Relaxed crystal structures

Pb5Zr4TiO15 (Cm), relaxed in r2SCAN:
{"group": "Cm", "cell": {"a": 5.959, "b": 5.865, "c": 20.567, "beta": 90.74}, "sites": [["Pb", "2a", 0, 0, 0], ["Pb", "2a", 0.0004, 0, 0.204], ["Pb", "2a", -0.0019, 0, 0.7963], ["Pb", "2a", -0.0017, 0, 0.408], ["Pb", "2a", 0.9945, 0, 0.5936], ["Zr", "2a", 0.4425, 0, 0.704], ["Zr", "2a", 0.4457, 0, 0.315], ["Zr", "2a", 0.4443, 0, 0.9077], ["Zr", "2a", 0.4455, 0, 0.1115], ["Ti", "2a", 0.468, 0, 0.5099], ["O", "2a", 0.3956, 0, 0.6049], ["O", "2a", 0.4003, 0, 0.0126], ["O", "2a", 0.4, 0, 0.421], ["O", "2a", 0.3993, 0, 0.8088], ["O", "2a", 0.402, 0, 0.2165], ["O", "4b", 0.1554, 0.2525, 0.5147], ["O", "4b", 0.1613, 0.2368, 0.7122], ["O", "4b", 0.1637, 0.2364, 0.1196], ["O", "4b", 0.1655, 0.2375, 0.3231], ["O", "4b", 0.1624, 0.2363, 0.9157]]}

Ti8O13 (R-3), relaxed in r2SCAN:
{"group": "R-3", "cell": {"a": 7.726, "c": 13.967}, "sites": [["Ti", "6c", 0, 0, 0.2772], ["Ti", "18f", 0.0249, 0.2313, 0.917], ["O", "3a", 0, 0, 0], ["O", "18f", 0.0293, 0.2129, 0.1733], ["O", "18f", 0.0797, 0.2438, 0.6637]]}

Ti2O3 (R-3c), relaxed in r2SCAN:
{"group": "R-3c", "cell": {"a": 5.097, "c": 13.753}, "sites": [["Ti", "12c", 0, 0, 0.3441], ["O", "18e", 0.3145, 0, 0.25]]}

PbTi2O6 (Pbcn), relaxed in r2SCAN:
{"group": "Pbcn", "cell": {"a": 14.107, "b": 5.671, "c": 5.065}, "sites": [["Pb", "4c", 0, 0.198, 0.25], ["Ti", "8d", 0.172, 0.3305, 0.7727], ["O", "8d", 0.0969, 0.4099, 0.4644], ["O", "8d", 0.0837, 0.1148, 0.9073], ["O", "8d", 0.2575, 0.126, 0.6058]]}

PbZrO4 (I41/a), relaxed in r2SCAN:
{"group": "I4_1/a", "origin": 2, "cell": {"a": 5.209, "c": 10.763}, "sites": [["Pb", "4a", 0, 0.25, 0.125], ["Zr", "4b", 0, 0.25, 0.625], ["O", "16f", 0.2166, 0.0267, 0.7816]]}

Pb2O3 (P21/c), relaxed in r2SCAN:
{"group": "P2_1/c", "cell": {"a": 7.601, "b": 5.673, "c": 7.879, "beta": 113.02}, "sites": [["Pb", "4e", 0.0871, 0.2457, 0.1165], ["Pb", "4e", 0.3876, 0.7423, 0.8499], ["O", "4e", 0.0629, 0.0697, 0.3584], ["O", "4e", 0.1907, 0.5899, 0.551], ["O", "4e", 0.3677, 0.1272, 0.7621]]}
